Relaxed structures from a DFT study of an O vacancy holding one H in amorphous In2O3

They can include metastable forms and reference structures, such as a clean host or a free molecule. Learned potentials proposed many of the starting structures, and made any amorphous part.

A periodic cell (HIn72O107, charge +1), relaxed in HSE06:
180
Lattice="13.5484 0 0 0 13.5484 0 0 0 13.5484" pbc="T T T"
In 0.476 2.714 0.125
O 5.234 4.674 0.103
In 9.58 6.365 0.171
In 3.835 11.249 0.306
O 10.928 10.824 0.548
In 12.852 6.626 0.608
O 0.768 11.444 0.593
O 1.078 0.883 0.891
In 11.125 3.662 0.884
O 9.763 8.287 0.981
O 12.823 8.714 1.05
O 3.061 6.314 1.212
In 12.391 12.187 1.179
In 4.329 8.044 1.343
O 2.721 9.493 1.256
In 9.055 10.318 1.282
O 5.675 11.104 1.318
In 6.773 5.403 1.387
O 4.434 2.207 1.479
O 11.171 5.68 1.533
O 8.21 12.462 1.631
In 2.948 0.637 1.704
In 9.298 0.698 1.652
In 3.734 4.345 1.666
O 6.251 7.372 1.891
O 12.946 3.094 1.955
O 0.51 6.002 2.113
O 8.649 5.177 2.167
O 3.134 12.165 2.211
O 10.275 2.507 2.293
O 11.245 13.537 2.315
O 7.776 1.923 2.6
In 1.667 10.784 2.684
O 5.514 4.467 2.891
O 2.263 3.793 3.037
In 12.267 9.249 2.995
O 13.181 11.316 2.985
In 6.689 11.897 3.049
In 5.837 2.001 3.148
In 1.778 7.215 3.084
O 8.027 10.095 3.105
In 10.123 6.335 3.29
O 5.451 13.52 3.346
In 11.948 1.716 3.422
In 0.283 4.414 3.395
O 3.639 7.952 3.402
In 7.127 8.254 3.494
O 0.755 8.97 3.624
In 8.886 3.415 3.655
O 2.72 0.8 3.805
O 11.764 7.437 3.905
O 10.912 10.465 3.969
In 3.799 12.593 4.326
O 8.762 7.432 4.368
O 5.393 10.877 4.387
In 2.921 2.706 4.644
O 10.252 4.764 4.599
O 2.677 10.738 4.635
O 12.806 3.214 4.7
In 12.177 12.061 4.722
O 12.845 0.452 4.819
O 0.858 6.142 4.817
O 4.928 2.404 4.934
In 5.734 5.295 4.929
O 10.058 1.992 5.022
O 7.346 3.92 4.983
O 5.889 7.457 4.957
In 4.338 9.097 5.003
In 9.183 10.761 4.977
O 7.825 12.399 4.981
O 3.812 4.814 5.552
In 1.117 9.594 5.626
In 12.406 6.9 5.77
In 9.136 0.38 5.941
In 11.239 3.672 6.047
O 0.118 11.338 5.991
O 10.458 12.27 6.018
In 2.453 6.167 6.159
O 7.962 9.622 6.162
In 6.117 11.513 6.248
O 1.693 2.545 6.271
O 2.657 8.253 6.285
In 8.395 7.488 6.41
In 0.011 1.318 6.536
O 4.615 13.065 6.459
O 13.112 8.601 6.635
In 5.489 1.579 6.695
O 7.513 1.28 6.937
O 5.011 9.793 6.888
In 7.829 3.811 6.993
O 7.148 5.861 6.985
O 12.265 5.351 7.119
O 10.443 7.409 7.053
O 12.327 2.667 7.588
O 5.991 3.427 7.742
O 9.764 3.955 7.665
O 1.83 5.202 7.847
In 0.61 11.878 7.9
In 2.687 3.184 7.952
O 7.131 11.929 7.986
O 12.698 13.423 7.968
O 1.637 0.199 8.105
O 9.736 0.516 8.141
In 3.587 8.948 8.129
In 11.648 9.071 8.09
O 4.094 1.687 8.255
In 7.99 10.066 8.251
O 10.046 10.422 8.252
O 2.472 10.941 8.307
In 10.948 12.333 8.338
O 4.289 6.978 8.482
O 7.915 7.969 8.456
In 3.622 13.146 8.481
In 10.666 5.951 8.62
In 13.492 4.486 8.658
In 6.311 6.478 8.836
In 7.756 0.169 8.856
O 12.7 10.751 8.918
In 10.646 2.404 9.01
O 1.12 2.849 9.36
O 11.994 7.523 9.416
H 4.902 10.714 9.526
In 0.349 0.886 9.733
In 5.45 3.05 9.714
O 3.542 4.051 9.697
In 2.768 6.132 9.665
O 1.932 8.448 9.718
O 11.679 4.397 9.762
O 4.492 9.918 9.891
O 6.431 1.234 10.035
O 11.945 1.332 10.232
O 9.237 6.028 10.185
O 0.751 5.73 10.317
O 7.605 9.992 10.322
In 2.323 10.494 10.346
O 9.12 2.633 10.432
O 6.391 4.89 10.354
In 8.588 7.976 10.528
O 10.801 12.233 10.564
O 0.938 12.295 10.643
O 6.487 7.576 10.731
In 0.096 7.729 10.653
O 8.157 12.937 10.785
In 12.603 11.403 10.993
In 2.494 2.967 11.197
In 9.118 11.161 11.255
In 4.769 13.465 11.303
In 8.346 4.444 11.362
O 10.015 9.226 11.363
O 4.371 2.115 11.488
In 5.883 9.509 11.545
O 3.539 6.078 11.583
In 8.003 1.27 11.702
O 1.147 1.449 11.667
In 11.907 4.798 11.729
O 13.041 9.561 11.799
In 11.279 0.83 12.066
In 5.567 6.248 12.1
O 5.318 11.457 12.116
O 2.568 10.446 12.305
O 11.473 6.884 12.537
O 7.344 3.041 12.57
O 10.072 4.52 12.749
O 0.876 7.483 12.706
O 12.604 12.906 12.697
In 1.273 13.106 12.734
O 12.066 2.638 12.845
O 6.242 0.503 12.854
In 2.029 5.786 12.942
O 7.653 5.995 12.953
O 5.087 8.207 12.965
In 11.254 9.001 13.02
O 8.083 10.631 13.01
O 9.533 0.779 13.124
O 13.494 4.863 13.069
O 3.361 13.23 13.126
In 5.479 2.534 13.207
O 2.365 3.692 13.226
In 1.054 9.474 13.387
In 6.814 12.175 13.49

A periodic cell (HIn72O107, charge +1), relaxed in r2SCAN:
180
Lattice="13.5484 0 0 0 13.5484 0 0 0 13.5484" pbc="T T T"
O 5.232 4.669 0.079
In 9.568 6.298 0.145
In 0.557 2.677 0.206
In 3.853 11.277 0.252
O 10.898 10.827 0.539
In 12.837 6.652 0.659
O 0.722 11.386 0.736
O 1.067 0.766 0.841
In 11.213 3.637 0.814
O 9.765 8.229 0.929
O 12.787 8.733 1.076
O 2.775 9.543 1.146
O 3.135 6.336 1.314
In 4.378 8.098 1.287
In 9.03 10.295 1.252
O 5.703 11.068 1.252
In 12.349 12.164 1.253
In 6.768 5.407 1.352
O 4.456 2.2 1.478
O 11.18 5.664 1.506
O 8.204 12.459 1.536
In 9.305 0.693 1.633
In 2.961 0.645 1.673
In 3.75 4.311 1.673
O 6.308 7.413 1.787
O 12.985 3.066 1.985
O 8.662 5.191 2.109
O 0.574 6.029 2.121
O 10.31 2.515 2.236
O 3.184 12.171 2.16
O 11.208 13.506 2.387
O 7.791 1.931 2.53
In 1.707 10.792 2.695
O 5.531 4.473 2.905
O 2.264 3.806 3.049
In 6.687 11.948 2.957
In 1.879 7.202 3.141
In 12.327 9.241 3.053
O 8.012 10.109 3.074
O 13.202 11.313 3.061
In 5.875 2.079 3.172
O 5.465 0.033 3.337
In 10.15 6.339 3.267
O 3.715 8.076 3.345
In 11.948 1.719 3.437
In 0.292 4.453 3.416
In 7.124 8.248 3.454
In 8.912 3.417 3.587
O 0.835 8.974 3.64
O 2.662 0.787 3.783
O 11.844 7.379 3.88
O 10.921 10.455 3.95
O 8.794 7.464 4.311
O 5.414 10.958 4.331
In 3.815 12.633 4.314
In 2.874 2.681 4.643
O 10.216 4.766 4.594
O 2.713 10.788 4.645
O 12.815 3.242 4.697
O 12.862 0.457 4.827
In 12.182 12.062 4.757
O 4.884 2.423 4.937
O 7.323 3.78 4.915
O 0.964 6.173 4.868
In 9.184 10.746 4.926
O 7.873 12.447 4.894
O 10.095 1.977 4.984
In 5.753 5.246 5.01
O 5.917 7.449 4.956
In 4.41 9.172 4.958
O 3.817 4.787 5.708
In 1.16 9.635 5.673
In 12.469 6.887 5.777
In 9.163 0.374 5.93
In 11.249 3.655 6.031
O 0.134 11.364 6.029
O 7.973 9.609 6.102
O 10.458 12.229 6.051
In 6.209 11.632 6.167
O 1.654 2.615 6.278
In 2.55 6.265 6.287
O 2.767 8.356 6.278
In 8.363 7.461 6.35
O 4.63 13.087 6.447
In 0.069 1.249 6.562
O 13.113 8.624 6.633
In 5.48 1.585 6.69
O 5.234 9.852 6.818
O 7.537 1.314 6.919
In 7.862 3.697 6.929
O 7.119 5.774 6.869
O 10.416 7.398 7.002
O 12.237 5.324 7.091
O 12.375 2.641 7.587
O 9.774 3.907 7.636
O 6.001 3.44 7.711
In 2.745 3.31 7.869
O 1.7 5.331 7.912
O 7.271 11.989 7.89
O 1.649 0.186 7.991
In 0.598 11.848 7.974
O 12.685 13.402 7.989
O 9.764 0.522 8.141
In 3.856 9.036 8.058
In 11.587 9.03 8.085
In 7.887 10.026 8.191
O 4.076 1.706 8.25
O 4.207 6.938 8.348
O 9.968 10.386 8.349
O 2.409 10.814 8.317
In 10.931 12.286 8.313
O 7.814 7.908 8.376
In 3.624 13.138 8.474
In 13.44 4.402 8.63
In 10.612 5.902 8.571
In 6.244 6.354 8.756
In 7.794 0.19 8.876
O 12.629 10.721 8.927
In 10.685 2.372 9.014
O 1.224 2.88 9.384
O 11.899 7.45 9.381
O 3.646 4.233 9.491
In 0.446 0.914 9.7
In 5.429 3.014 9.672
O 11.596 4.324 9.723
In 2.608 6.289 9.67
O 1.641 8.208 9.904
O 6.393 1.187 10.036
O 4.28 9.624 9.961
O 9.145 5.975 10.097
O 12.073 1.41 10.264
O 7.549 9.93 10.271
In 2.332 10.178 10.335
O 9.091 2.544 10.393
O 6.377 4.822 10.354
O 0.53 5.513 10.487
In 8.512 7.922 10.473
O 6.404 7.482 10.64
O 10.775 12.31 10.584
O 0.816 12.5 10.569
In 13.36 7.583 10.847
O 8.073 12.865 10.823
In 12.579 11.411 10.969
In 2.588 3.468 11.164
In 9.115 11.089 11.165
In 4.769 13.454 11.217
In 8.376 4.396 11.334
O 10.002 9.152 11.301
O 4.307 2.237 11.449
In 5.75 9.446 11.376
O 3.368 5.729 11.58
In 8.005 1.23 11.727
O 1.465 1.604 11.722
In 12.119 4.715 11.662
O 12.99 9.583 11.838
In 11.31 0.765 12.027
H 2.32 1.243 12.034
In 5.509 6.153 12.026
O 5.242 11.409 12.069
O 2.269 10.766 12.256
O 11.684 6.914 12.402
O 7.379 3.016 12.603
O 10.186 4.531 12.664
O 12.613 12.837 12.741
O 6.193 0.476 12.813
O 12.185 2.575 12.807
O 0.906 7.49 12.8
O 4.936 8.106 12.829
In 1.251 12.835 12.754
O 7.658 5.96 12.884
In 11.212 9.003 13.01
O 8.105 10.56 12.95
O 3.333 13.304 13.042
O 9.574 0.78 13.107
In 5.471 2.518 13.175
O 13.511 4.821 13.226
In 1.994 5.797 13.157
O 2.424 3.698 13.382
In 1.002 9.478 13.419
In 6.834 12.116 13.361

A periodic cell (HIn72O107, charge +1), relaxed in HSE06:
180
Lattice="13.5484 0 0 0 13.5484 0 0 0 13.5484" pbc="T T T"
O 5.226 4.657 0.075
In 0.544 2.695 0.192
In 9.499 6.271 0.223
In 3.843 11.274 0.25
O 10.903 10.779 0.594
In 12.844 6.644 0.661
O 0.701 11.381 0.738
O 1.088 0.792 0.801
In 11.217 3.656 0.826
O 9.727 8.226 0.867
O 12.775 8.711 1.093
O 2.774 9.555 1.129
In 9.013 10.292 1.229
O 3.116 6.315 1.307
In 4.345 8.073 1.278
O 5.689 11.107 1.263
In 12.323 12.151 1.263
O 4.46 2.179 1.449
In 6.729 5.412 1.365
O 11.174 5.682 1.518
O 8.195 12.477 1.547
In 9.293 0.712 1.605
In 2.95 0.641 1.659
In 3.738 4.296 1.661
O 6.279 7.414 1.799
O 12.978 3.059 1.979
O 8.639 5.233 2.108
O 3.157 12.175 2.144
O 10.29 2.535 2.225
O 0.544 6.026 2.155
O 11.198 13.542 2.337
O 7.78 1.938 2.54
In 1.694 10.793 2.688
O 5.516 4.465 2.885
In 6.705 11.931 2.97
In 5.854 2.038 3.136
O 2.27 3.782 3.053
In 12.321 9.236 3.061
O 8.037 10.087 3.061
O 13.192 11.32 3.064
In 1.845 7.199 3.156
O 5.48 0.006 3.341
In 10.161 6.318 3.305
O 3.666 8.083 3.323
In 11.917 1.716 3.438
In 0.303 4.421 3.408
In 7.145 8.233 3.445
In 8.897 3.403 3.598
O 0.821 8.981 3.647
O 2.704 0.786 3.763
O 11.822 7.389 3.918
O 10.963 10.427 4.038
O 8.775 7.417 4.328
O 5.419 10.948 4.328
In 3.825 12.619 4.291
In 2.897 2.667 4.641
O 10.215 4.732 4.584
O 2.712 10.787 4.619
O 12.796 3.24 4.683
O 12.841 0.455 4.827
In 12.215 12.043 4.798
O 4.905 2.414 4.911
O 7.339 3.858 4.924
O 0.96 6.168 4.877
O 5.887 7.453 4.894
In 4.398 9.161 4.926
In 9.201 10.753 4.941
O 7.879 12.417 4.903
O 10.086 1.969 4.973
In 5.748 5.277 4.968
O 3.831 4.822 5.644
In 1.176 9.627 5.672
In 12.488 6.892 5.793
In 9.171 0.37 5.928
In 11.249 3.66 6.034
O 0.176 11.36 6.048
O 10.469 12.251 6.048
O 8.014 9.597 6.116
In 6.192 11.617 6.17
O 1.67 2.562 6.265
In 2.546 6.242 6.277
O 2.765 8.332 6.268
In 8.399 7.472 6.375
O 4.642 13.089 6.45
In 0.039 1.259 6.555
O 13.126 8.626 6.634
In 5.506 1.595 6.665
O 5.201 9.841 6.775
O 7.538 1.278 6.894
In 7.864 3.771 6.927
O 7.118 5.825 6.896
O 10.43 7.392 7.029
O 12.246 5.326 7.094
O 12.352 2.642 7.579
O 9.773 3.919 7.629
O 6.039 3.421 7.703
In 2.693 3.252 7.899
O 1.717 5.299 7.899
O 7.262 11.962 7.882
O 1.668 0.167 8.044
In 3.862 9.029 8.04
In 0.629 11.846 7.99
O 12.71 13.401 7.98
O 9.763 0.523 8.142
In 11.628 9.044 8.094
O 4.095 1.723 8.207
In 7.95 10.039 8.197
O 10.019 10.397 8.31
In 10.948 12.309 8.329
O 4.216 6.946 8.383
O 7.835 7.934 8.395
O 2.382 10.743 8.352
In 3.655 13.188 8.488
In 13.436 4.417 8.644
In 10.632 5.921 8.594
In 7.78 0.177 8.837
In 6.255 6.396 8.774
O 12.661 10.735 8.938
In 10.67 2.385 9.019
O 1.177 2.867 9.365
O 11.923 7.468 9.382
O 3.625 4.188 9.491
In 0.413 0.919 9.706
In 5.444 3.025 9.652
O 11.605 4.34 9.736
In 2.61 6.261 9.663
O 1.654 8.165 9.94
O 4.306 9.596 9.945
O 6.417 1.21 10
O 9.162 5.993 10.115
O 12.033 1.389 10.264
O 6.371 4.842 10.339
O 7.561 9.942 10.27
O 9.105 2.591 10.403
In 2.367 10.105 10.351
O 0.542 5.518 10.473
In 8.529 7.937 10.478
O 10.782 12.269 10.575
O 0.771 12.561 10.625
O 6.438 7.489 10.668
O 8.108 12.892 10.771
In 13.372 7.575 10.864
In 12.584 11.409 10.978
In 2.626 3.459 11.189
In 9.105 11.109 11.168
In 4.755 13.441 11.217
In 8.376 4.413 11.341
O 9.984 9.168 11.322
O 4.336 2.241 11.442
In 5.757 9.444 11.37
O 3.376 5.71 11.569
In 8.008 1.238 11.679
O 1.47 1.672 11.714
In 12.096 4.757 11.674
O 12.977 9.587 11.855
In 5.516 6.153 12.029
In 11.32 0.786 12.055
H 2.275 1.252 12.067
O 5.237 11.39 12.083
O 2.241 10.75 12.24
O 11.759 6.921 12.371
O 7.379 3.005 12.573
O 10.184 4.575 12.693
O 6.194 0.469 12.774
O 12.17 2.598 12.816
O 0.927 7.497 12.825
O 4.943 8.098 12.832
In 1.231 12.82 12.765
O 12.581 12.839 12.771
O 7.628 5.933 12.903
In 11.206 8.98 13.008
O 8.105 10.621 12.951
O 3.312 13.283 13.022
O 9.56 0.789 13.085
In 2.002 5.802 13.136
In 5.488 2.518 13.158
O 13.512 4.829 13.217
O 2.413 3.713 13.392
In 0.986 9.481 13.424
In 6.809 12.135 13.385

A periodic cell (HIn72O107, charge +1), relaxed in r2SCAN:
180
Lattice="13.5484 0 0 0 13.5484 0 0 0 13.5484" pbc="T T T"
O 5.224 4.645 0.068
In 9.583 6.343 0.12
In 0.51 2.628 0.157
In 3.824 11.214 0.385
In 12.876 6.656 0.641
O 10.933 10.846 0.579
O 0.758 11.422 0.732
In 11.192 3.675 0.829
O 1.021 0.771 0.939
O 9.74 8.267 0.946
O 12.798 8.74 1.075
O 2.742 9.501 1.219
In 12.4 12.199 1.245
In 6.777 5.359 1.349
O 3.068 6.29 1.262
In 4.336 8.025 1.323
In 9.058 10.356 1.289
O 5.697 11.088 1.349
O 4.436 2.182 1.48
O 11.177 5.704 1.486
O 8.196 12.49 1.603
In 9.308 0.71 1.656
In 3.737 4.303 1.653
In 2.909 0.65 1.772
O 6.264 7.336 1.84
O 12.968 3.076 1.968
O 8.67 5.184 2.115
O 10.3 2.526 2.234
O 0.508 6.04 2.183
O 3.156 12.168 2.275
O 11.226 13.524 2.37
O 7.777 1.947 2.547
In 1.682 10.779 2.741
O 5.524 4.435 2.892
O 2.254 3.762 3.015
In 12.308 9.257 3.04
In 6.688 11.964 3.033
O 8.012 10.124 3.093
O 13.196 11.318 3.067
In 5.855 2.08 3.19
In 1.839 7.188 3.171
In 10.143 6.365 3.253
O 5.453 0.04 3.398
In 11.959 1.724 3.428
In 0.29 4.422 3.413
O 3.696 8.002 3.391
In 7.127 8.261 3.428
In 8.912 3.442 3.59
O 0.808 8.969 3.67
O 2.687 0.832 3.875
O 11.813 7.418 3.889
O 10.903 10.477 3.937
O 8.786 7.482 4.312
O 5.394 10.948 4.376
In 3.796 12.632 4.374
O 10.267 4.78 4.56
In 2.924 2.772 4.684
O 12.832 3.22 4.715
O 2.707 10.756 4.698
O 12.851 0.459 4.841
In 12.186 12.063 4.765
O 7.348 3.866 4.925
O 0.937 6.156 4.905
O 7.864 12.449 4.931
O 10.1 2.001 4.954
O 4.925 2.438 4.99
In 5.757 5.294 4.966
O 5.944 7.484 4.966
In 4.389 9.148 4.995
In 9.185 10.746 4.95
O 3.799 4.85 5.548
In 1.142 9.618 5.7
In 12.464 6.883 5.759
In 9.173 0.399 5.873
In 11.244 3.673 6.026
O 10.456 12.239 6.038
O 7.935 9.648 6.123
O 0.126 11.359 6.052
In 6.189 11.591 6.204
O 1.675 2.619 6.301
In 2.535 6.237 6.313
In 8.33 7.495 6.347
O 2.743 8.335 6.327
O 4.624 13.077 6.511
In 0.064 1.275 6.567
O 13.098 8.61 6.646
In 5.468 1.58 6.748
O 7.551 1.357 6.902
O 7.102 5.817 6.904
O 5.205 9.817 6.869
In 7.811 3.741 6.952
O 10.386 7.413 6.995
O 12.222 5.347 7.105
O 12.354 2.666 7.579
O 9.746 3.939 7.625
O 5.924 3.484 7.713
O 1.736 5.255 7.935
O 7.219 12.013 7.927
O 1.644 0.214 8.035
O 9.847 0.559 8.048
In 2.658 3.196 7.995
In 0.601 11.854 7.996
O 12.698 13.414 7.996
In 3.81 9.009 8.116
In 11.555 9.034 8.062
In 7.872 10.057 8.221
O 4.086 1.67 8.35
O 9.947 10.409 8.313
O 2.483 10.929 8.326
In 10.955 12.282 8.292
O 4.192 6.903 8.38
O 7.829 7.95 8.399
In 3.579 13.069 8.489
In 13.416 4.424 8.641
In 10.585 5.927 8.568
In 7.943 0.2 8.784
In 6.253 6.442 8.778
O 12.596 10.72 8.897
In 10.662 2.419 9.004
O 1.098 2.817 9.404
O 11.845 7.487 9.403
In 5.355 3.19 9.697
O 3.458 4.126 9.715
O 11.573 4.348 9.732
In 2.591 6.247 9.719
In 0.348 0.844 9.755
H 5.744 0.771 9.786
O 6.505 1.375 9.784
O 1.643 8.273 9.834
O 4.263 9.688 9.984
O 9.13 6.006 10.11
O 11.956 1.367 10.243
O 7.54 9.984 10.302
O 9.026 2.559 10.35
O 6.369 4.899 10.36
In 2.296 10.246 10.357
O 0.498 5.592 10.462
In 8.533 7.969 10.494
O 0.839 12.324 10.491
O 10.759 12.297 10.566
O 6.428 7.543 10.668
O 8.083 12.954 10.722
In 13.369 7.639 10.81
In 12.554 11.385 10.967
In 2.475 2.951 11.209
In 9.088 11.152 11.185
In 8.364 4.418 11.333
O 9.992 9.208 11.337
O 4.396 2.099 11.41
In 5.731 9.476 11.398
In 4.488 13.293 11.441
O 3.47 6.063 11.589
In 8.033 1.23 11.743
O 1.198 1.368 11.714
In 12.088 4.77 11.667
O 12.986 9.576 11.846
In 11.309 0.771 12.055
In 5.528 6.237 12.075
O 5.214 11.373 12.193
O 2.32 10.769 12.303
O 11.636 6.925 12.43
O 7.348 3.007 12.562
O 6.193 0.453 12.743
O 10.155 4.544 12.659
O 12.623 12.832 12.707
In 1.27 12.967 12.737
O 12.118 2.594 12.817
O 0.899 7.489 12.786
O 7.654 5.96 12.902
O 5.037 8.187 12.929
In 2.011 5.75 13.008
In 11.212 9.024 13.038
O 8.13 10.667 12.987
O 9.558 0.735 13.12
In 5.458 2.487 13.184
O 13.516 4.819 13.202
O 3.345 13.24 13.241
O 2.402 3.635 13.263
In 1.008 9.496 13.422
In 6.794 12.14 13.458

A periodic cell (HIn72O107, charge +1), relaxed in HSE06:
180
Lattice="13.5484 0 0 0 13.5484 0 0 0 13.5484" pbc="T T T"
In 0.498 2.653 0.131
O 5.211 4.629 0.071
In 9.489 6.306 0.226
In 3.802 11.212 0.363
In 12.886 6.651 0.643
O 10.92 10.797 0.619
O 0.73 11.436 0.713
In 11.193 3.698 0.849
O 1.039 0.814 0.916
O 9.694 8.262 0.873
O 12.779 8.722 1.095
O 2.733 9.519 1.207
In 9.022 10.342 1.245
O 3.061 6.27 1.254
In 4.306 8.011 1.31
O 5.673 11.13 1.339
In 12.362 12.178 1.251
In 6.728 5.363 1.37
O 4.436 2.16 1.451
O 11.171 5.726 1.505
In 9.293 0.722 1.637
In 3.721 4.287 1.639
O 8.181 12.501 1.594
In 2.898 0.645 1.751
O 6.24 7.343 1.851
O 12.959 3.069 1.958
O 8.643 5.228 2.109
O 10.278 2.544 2.228
O 0.486 6.043 2.215
O 3.134 12.174 2.249
O 11.21 0.006 2.329
O 7.764 1.949 2.56
In 1.667 10.789 2.724
O 5.502 4.423 2.883
O 2.265 3.754 3.032
In 6.702 11.944 3.028
In 12.305 9.243 3.057
O 8.034 10.097 3.072
O 13.187 11.326 3.067
In 5.831 2.044 3.159
In 1.811 7.193 3.189
In 10.163 6.334 3.305
O 5.473 0.014 3.402
In 11.929 1.72 3.429
In 0.3 4.393 3.391
O 3.653 8.017 3.365
In 7.144 8.238 3.43
In 8.892 3.421 3.605
O 0.798 8.981 3.677
O 2.721 0.821 3.849
O 11.806 7.413 3.935
O 10.961 10.436 4.046
O 8.77 7.43 4.327
In 3.808 12.618 4.34
O 5.403 10.943 4.366
O 10.238 4.741 4.57
In 2.93 2.742 4.683
O 12.804 3.233 4.689
O 2.709 10.759 4.664
O 12.835 0.462 4.844
In 12.225 12.046 4.81
O 10.089 1.987 4.949
O 7.349 3.918 4.934
In 5.743 5.305 4.941
O 0.954 6.167 4.921
O 5.902 7.474 4.91
O 7.877 12.42 4.928
O 4.929 2.42 4.965
In 4.382 9.146 4.955
In 9.204 10.752 4.958
O 3.811 4.855 5.55
In 1.161 9.623 5.694
In 12.511 6.886 5.783
In 9.181 0.39 5.877
In 11.246 3.674 6.033
O 10.469 12.26 6.035
O 7.987 9.62 6.125
O 0.178 11.367 6.081
In 6.18 11.59 6.198
O 1.681 2.565 6.291
In 2.55 6.232 6.314
O 2.75 8.331 6.32
In 8.383 7.493 6.374
O 4.637 13.076 6.519
In 0.037 1.272 6.574
O 13.121 8.619 6.647
In 5.489 1.589 6.726
O 5.19 9.817 6.814
O 7.55 1.316 6.883
In 7.821 3.8 6.948
O 7.114 5.857 6.927
O 10.409 7.403 7.03
O 12.238 5.344 7.11
O 12.338 2.665 7.576
O 9.749 3.94 7.625
O 5.966 3.468 7.702
O 1.749 5.238 7.921
O 7.238 11.98 7.903
In 2.631 3.17 7.992
In 0.631 11.857 8.032
O 12.716 13.41 7.992
O 1.658 0.198 8.09
O 9.838 0.553 8.062
In 3.847 9.008 8.084
In 11.607 9.042 8.077
In 7.942 10.059 8.212
O 4.096 1.691 8.305
O 10.006 10.41 8.269
In 10.972 12.297 8.309
O 4.207 6.912 8.39
O 7.847 7.966 8.413
O 2.484 10.903 8.395
In 3.599 13.105 8.501
In 10.613 5.939 8.593
In 13.424 4.439 8.662
In 7.924 0.178 8.754
In 6.266 6.471 8.793
O 12.635 10.732 8.92
In 10.654 2.426 9.012
O 1.082 2.812 9.387
O 11.881 7.494 9.402
In 5.355 3.204 9.669
O 3.447 4.104 9.7
O 11.591 4.36 9.749
In 2.598 6.235 9.711
H 5.769 0.799 9.817
In 0.324 0.863 9.777
O 6.524 1.399 9.759
O 1.641 8.224 9.866
O 4.307 9.614 9.968
O 9.149 6.015 10.125
O 11.922 1.347 10.247
O 6.365 4.909 10.34
O 7.555 9.993 10.284
O 9.055 2.6 10.38
In 2.358 10.139 10.376
O 0.528 5.587 10.458
In 8.55 7.974 10.493
O 10.757 12.248 10.55
O 0.784 12.422 10.571
O 6.466 7.542 10.695
O 8.102 12.976 10.692
In 13.373 7.62 10.846
In 12.557 11.394 10.988
In 2.483 2.961 11.209
In 9.076 11.161 11.18
In 8.359 4.433 11.343
O 4.393 2.106 11.387
O 9.97 9.213 11.354
In 5.756 9.471 11.399
In 4.474 13.27 11.425
O 3.483 6.048 11.575
In 8.032 1.242 11.71
O 1.161 1.445 11.735
In 12.06 4.802 11.689
O 12.966 9.584 11.865
In 11.306 0.816 12.084
In 5.528 6.237 12.076
O 5.201 11.357 12.184
O 2.303 10.722 12.281
O 11.738 6.934 12.385
O 7.327 2.999 12.526
O 6.178 0.448 12.704
O 10.144 4.6 12.697
O 12.57 12.86 12.745
In 1.224 13.009 12.735
O 12.093 2.638 12.822
O 0.927 7.501 12.819
O 7.608 5.928 12.923
O 5.04 8.182 12.931
In 2.024 5.762 12.991
In 11.202 8.992 13.031
O 8.106 10.71 12.97
O 9.539 0.764 13.108
In 5.449 2.488 13.151
O 13.518 4.83 13.198
O 3.308 13.215 13.196
O 2.394 3.656 13.254
In 0.984 9.508 13.425
In 6.763 12.162 13.459
